Relaxed crystal structures

AsP (Pnma), relaxed in vdW-DF-cx:
{"group": "Pnma", "cell": {"a": 10.61, "b": 3.543, "c": 4.298}, "sites": [["As", "4c", 0.1363, 0.25, 0.1037], ["P", "4c", 0.3543, 0.25, 0.9736]]}

SnS (Fm-3m), relaxed in vdW-DF-cx:
{"group": "Fm-3m", "cell": {"a": 5.765}, "sites": [["Sn", "4a", 0, 0, 0], ["S", "4b", 0.5, 0.5, 0.5]]}

SbI (Pnma), relaxed in vdW-DF-cx:
{"group": "Pnma", "cell": {"a": 9.886, "b": 4.175, "c": 7.277}, "sites": [["Sb", "4c", 0.0359, 0.25, 0.1316], ["I", "4c", 0.3024, 0.25, -0.0116]]}

LaN (P4/nmm), relaxed in vdW-DF-cx:
{"group": "P4/nmm", "origin": 2, "cell": {"a": 3.715, "c": 5.268}, "sites": [["La", "2c", 0.25, 0.25, 0.2477], ["N", "2c", 0.25, 0.25, 0.7606]]}

SiSe (Pnma), relaxed in vdW-DF-cx:
{"group": "Pnma", "cell": {"a": 10.838, "b": 3.625, "c": 4.269}, "sites": [["Si", "4c", 0.0343, 0.25, 0.1832], ["Se", "4c", 0.3558, 0.25, -0.0088]]}

SbAs (Pnma), relaxed in vdW-DF-cx:
{"group": "Pnma", "cell": {"a": 11.399, "b": 4.036, "c": 4.477}, "sites": [["Sb", "4c", 0.1292, 0.25, 0.1173], ["As", "4c", 0.3626, 0.25, 0.02]]}
